Relaxed crystal structures

Cs2Zn3SiP4 (C222), relaxed in LAK:
{"group": "C222", "cell": {"a": 5.716, "b": 15.14, "c": 5.715}, "sites": [["Cs", "4k", 0.25, 0.25, 0.2414], ["Zn", "2a", 0, 0, 0], ["Zn", "2b", 0, 0.5, 0], ["Zn", "2c", 0.5, 0, 0.5], ["Si", "2d", 0, 0, 0.5], ["P", "8l", 0.2295, 0.0907, 0.7289]]}

LiSi2P3 (Cc), relaxed in LAK:
{"group": "Cc", "cell": {"a": 6.519, "b": 11.525, "c": 6.414, "beta": 107.98}, "sites": [["Li", "4a", 0, 0.0779, 0], ["Si", "4a", 0.0075, 0.255, 0.5111], ["Si", "4a", 0.4806, 0.0856, 0.5085], ["P", "4a", 0.1075, 0.4226, 0.383], ["P", "4a", 0.1286, 0.1006, 0.3871], ["P", "4a", 0.1323, 0.2595, 0.8885]]}

LiSi2P3 (Cmc21), relaxed in LAK:
{"group": "Cmc2_1", "cell": {"a": 11.369, "b": 6.643, "c": 6.15}, "sites": [["Li", "4a", 0, 0.344, 0], ["Si", "8b", 0.165, 0.8407, 0.0054], ["P", "8b", 0.1797, 0.84, 0.3776], ["P", "4a", 0, 0.2989, 0.3941]]}

ZnSiP2 (I-42d), relaxed in LAK:
{"group": "I-42d", "cell": {"a": 5.436, "c": 10.53}, "sites": [["Zn", "4a", 0, 0, 0], ["Si", "4b", 0, 0, 0.5], ["P", "8d", 0.2714, 0.25, 0.125]]}

Cs2SiP2 (Ibam), relaxed in LAK:
{"group": "Ibam", "cell": {"a": 7.569, "b": 14.306, "c": 6.22}, "sites": [["Cs", "8j", 0.1613, 0.351, 0], ["Si", "4a", 0, 0, 0.25], ["P", "8j", 0.1492, 0.0859, 0]]}

Cs2SiP2 (Ibam), relaxed in r2SCAN:
{"group": "Ibam", "cell": {"a": 7.551, "b": 14.29, "c": 6.191}, "sites": [["Cs", "8j", 0.1665, 0.3519, 0], ["Si", "4a", 0, 0, 0.25], ["P", "8j", 0.1504, 0.0863, 0]]}
